Relaxed structures: Fm-3m TaC(100) on I4/mmm BaO2(001)

8 cells of TaC(100) on 5 of BaO2(001), with [010] along [120]; the film is strained by −4.9% and −4.9% in the plane and +1.2% along its normal. The learned potential PET-MAD placed the film on the substrate, for up to three pairs of terminations. DFT then relaxed up to 6 Å on each side of the interface, with the rest of the substrate held and the rest of the film rigid, and the same atoms of each slab alone.

The interface (30 Ba, 48 C, 60 O and 48 Ta atoms), relaxed in r2SCAN+rVV10:
186
Lattice="3.7904 7.5807 0 -7.5807 3.7904 0 0 0 48" pbc="T T F"
O -3.794 3.781 7.436
O -0.004 3.781 7.436
O -3.794 7.572 7.436
O -0.004 7.572 7.436
O 3.787 7.572 7.436
Ba -1.901 1.881 8.195
Ba -5.691 5.672 8.195
Ba -1.901 5.672 8.195
Ba 1.89 5.672 8.195
Ba -1.901 9.462 8.195
O -3.797 3.783 8.93
O -0.006 3.783 8.93
O -3.797 7.573 8.93
O -0.006 7.573 8.93
O 3.784 7.573 8.93
O -1.898 1.896 10.833
O -5.688 5.687 10.833
O -1.898 5.687 10.833
O 1.892 5.687 10.833
O -1.898 9.477 10.833
Ba -3.794 3.784 11.575
Ba -0.003 3.784 11.575
Ba -3.794 7.574 11.575
Ba -0.003 7.574 11.575
Ba 3.787 7.574 11.575
O -1.895 1.895 12.312
O -5.686 5.686 12.312
O -1.895 5.686 12.312
O 1.895 5.686 12.312
O -1.895 9.476 12.312
O 0 0 14.228
O -3.79 3.79 14.228
O 0 3.79 14.228
O -3.79 7.581 14.228
O 0 7.581 14.228
Ba -1.895 1.895 14.973
Ba -5.686 5.686 14.973
Ba -1.895 5.686 14.973
Ba 1.895 5.686 14.973
Ba -1.895 9.476 14.973
O 0 0 15.718
O -3.79 3.79 15.718
O 0 3.79 15.718
O -3.79 7.581 15.718
O 0 7.581 15.718
O -1.895 1.895 17.635
O -5.686 5.686 17.635
O -1.895 5.686 17.635
O 1.895 5.686 17.635
O -1.895 9.476 17.635
Ba 0 0 18.38
Ba -3.79 3.79 18.38
Ba 0 3.79 18.38
Ba -3.79 7.581 18.38
Ba 0 7.581 18.38
O -1.895 1.895 19.125
O -5.686 5.686 19.125
O -1.895 5.686 19.125
O 1.895 5.686 19.125
O -1.895 9.476 19.125
O 0 0 21.041
O -3.79 3.79 21.041
O 0 3.79 21.041
O -3.79 7.581 21.041
O 0 7.581 21.041
Ba 1.887 5.691 21.665
Ba -1.887 1.915 21.786
Ba -5.672 5.672 21.786
Ba -1.904 9.473 21.771
Ba -1.895 5.67 21.889
O -3.835 3.743 22.513
O 0.098 3.794 22.519
O 3.732 7.55 22.527
O -3.849 7.645 22.519
O 0.065 7.578 22.521
O -1.882 5.549 24.409
O -1.972 9.581 24.414
O -1.882 1.871 24.455
O -5.674 5.754 24.463
Ba -0.099 3.806 25.145
Ba -3.75 3.861 25.097
Ba -3.682 7.506 25.135
Ba -0.119 7.707 25.133
Ba -7.495 3.897 25.251
O 1.863 5.819 25.465
O -1.909 1.94 25.945
O -1.899 9.611 25.904
O -5.633 5.646 25.953
O 1.933 4.898 26.608
O -1.851 6.831 26.833
Ta 1.928 5.024 28.558
Ta -1.857 6.885 28.608
C 2.886 6.919 28.767
C 0.976 3.113 28.878
C -1.862 2.166 29.043
C -5.643 4.056 28.992
C -2.805 5.004 29.027
C -3.774 7.857 29.048
C -0.911 8.781 29.014
C 0.058 5.941 29.074
Ta 0.037 1.221 29.213
Ta -3.753 3.103 29.216
Ta -0.903 4.053 29.216
Ta -4.717 5.957 29.19
Ta 0.993 7.843 29.191
Ta -2.808 9.748 29.175
C 0.036 1.214 31.288
C -3.754 3.108 31.294
C -0.912 4.057 31.297
C 1.932 5.005 31.276
C -4.704 5.952 31.292
C -1.86 6.899 31.305
C 0.987 7.843 31.275
C -2.805 9.742 31.279
Ta -1.859 2.157 31.408
Ta 1.007 3.156 31.402
Ta -5.652 4.055 31.385
Ta -2.787 5.048 31.408
Ta 0.029 5.959 31.417
Ta 2.858 6.852 31.402
Ta -3.745 7.845 31.372
Ta -0.931 8.75 31.409
Ta 0.036 1.215 33.534
Ta -3.754 3.107 33.538
Ta -4.704 5.949 33.544
Ta -2.805 9.746 33.539
Ta -0.918 4.048 33.578
Ta 1.924 5.008 33.606
Ta -1.852 6.897 33.62
C 2.882 6.901 33.647
C -3.756 7.849 33.649
Ta 0.989 7.856 33.566
C -1.858 2.162 33.68
C 0.984 3.107 33.656
C -5.65 4.058 33.657
C -2.809 5.004 33.669
C 0.038 5.951 33.671
C -0.912 8.796 33.67
C 0.036 1.214 35.914
Ta -1.859 2.162 35.914
C -3.754 3.109 35.914
Ta 0.984 3.109 35.914
Ta -5.649 4.057 35.914
C -0.911 4.057 35.914
Ta -2.807 5.004 35.914
C 1.931 5.004 35.914
C -4.702 5.952 35.914
Ta 0.036 5.952 35.914
C -1.859 6.899 35.914
Ta 2.879 6.9 35.914
Ta -3.754 7.847 35.914
C 0.984 7.847 35.914
Ta -0.911 8.795 35.914
C -2.807 9.742 35.914
Ta 0.032 1.215 38.114
Ta -3.758 3.11 38.114
Ta -0.916 4.058 38.114
Ta 1.927 5.005 38.114
Ta -4.706 5.953 38.114
Ta -1.863 6.9 38.114
Ta 0.98 7.848 38.114
Ta -2.811 9.743 38.114
C -1.864 2.163 38.209
C 0.979 3.11 38.209
C -5.654 4.058 38.209
C -2.812 5.005 38.209
C 0.031 5.953 38.209
C 2.874 6.901 38.209
C -3.759 7.848 38.209
C -0.916 8.796 38.209
Ta -1.858 2.165 40.301
Ta 0.985 3.113 40.301
Ta -5.649 4.06 40.301
Ta -2.806 5.008 40.301
Ta 0.037 5.955 40.301
Ta 2.88 6.903 40.301
Ta -3.753 7.851 40.301
Ta -0.911 8.798 40.301
C 0.036 1.216 40.58
C -3.754 3.112 40.58
C -0.911 4.059 40.58
C 1.931 5.007 40.58
C -4.702 5.955 40.58
C -1.859 6.902 40.58
C 0.984 7.85 40.58
C -2.807 9.745 40.58

The strained slab of Fm-3m TaC(100) alone (48 C and 48 Ta atoms), relaxed in r2SCAN+rVV10:
96
Lattice="3.7904 7.5807 0 -7.5807 3.7904 0 0 0 25.6" pbc="T T F"
C -1.854 2.166 6.988
C 0.989 3.114 6.988
C -5.644 4.062 6.988
C -2.802 5.009 6.988
C 0.041 5.957 6.988
C 2.884 6.904 6.988
C -3.749 7.852 6.988
C -0.906 8.8 6.988
Ta 0.041 1.219 7.232
Ta -3.749 3.114 7.232
Ta -0.906 4.062 7.232
Ta 1.937 5.009 7.232
Ta -4.697 5.957 7.232
Ta -1.854 6.904 7.232
Ta 0.989 7.852 7.232
Ta -2.801 9.747 7.232
C 0.041 1.219 9.317
C -3.749 3.114 9.317
C -0.907 4.061 9.317
C 1.936 5.009 9.317
C -4.697 5.957 9.317
C -1.854 6.904 9.317
C 0.989 7.852 9.317
C -2.802 9.747 9.317
Ta -1.854 2.166 9.454
Ta 0.989 3.114 9.454
Ta -5.645 4.061 9.454
Ta -2.802 5.009 9.454
Ta 0.041 5.957 9.454
Ta 2.884 6.904 9.454
Ta -3.749 7.852 9.454
Ta -0.907 8.8 9.454
Ta 0.041 1.219 11.591
Ta -3.749 3.114 11.591
Ta -0.907 4.062 11.591
Ta 1.936 5.009 11.591
Ta -4.697 5.957 11.591
Ta -1.854 6.904 11.591
Ta 0.989 7.852 11.591
Ta -2.802 9.747 11.591
C -1.854 2.166 11.706
C 0.989 3.114 11.706
C -5.644 4.062 11.706
C -2.801 5.009 11.706
C 0.041 5.957 11.706
C 2.884 6.904 11.706
C -3.749 7.852 11.706
C -0.906 8.8 11.706
C 0.041 1.219 13.941
Ta -1.854 2.166 13.941
C -3.749 3.114 13.941
Ta 0.989 3.114 13.941
Ta -5.644 4.061 13.941
C -0.906 4.061 13.941
Ta -2.801 5.009 13.941
C 1.937 5.009 13.941
C -4.697 5.957 13.941
Ta 0.041 5.957 13.941
C -1.854 6.904 13.941
Ta 2.884 6.904 13.941
Ta -3.749 7.852 13.941
C 0.989 7.852 13.941
Ta -0.906 8.799 13.941
C -2.801 9.747 13.941
Ta 0.037 1.219 16.14
Ta -3.753 3.115 16.14
Ta -0.911 4.062 16.14
Ta 1.932 5.01 16.14
Ta -4.701 5.957 16.14
Ta -1.858 6.905 16.14
Ta 0.985 7.853 16.14
Ta -2.806 9.748 16.14
C -1.859 2.167 16.235
C 0.984 3.115 16.235
C -5.649 4.062 16.235
C -2.807 5.01 16.235
C 0.036 5.958 16.235
C 2.879 6.905 16.235
C -3.754 7.853 16.235
C -0.911 8.8 16.235
Ta -1.853 2.17 18.327
Ta 0.99 3.117 18.327
Ta -5.644 4.065 18.327
Ta -2.801 5.013 18.327
Ta 0.042 5.96 18.327
Ta 2.885 6.908 18.327
Ta -3.748 7.855 18.327
Ta -0.906 8.803 18.327
C 0.041 1.221 18.606
C -3.749 3.116 18.606
C -0.906 4.064 18.606
C 1.936 5.012 18.606
C -4.697 5.959 18.606
C -1.854 6.907 18.606
C 0.989 7.854 18.606
C -2.802 9.749 18.606
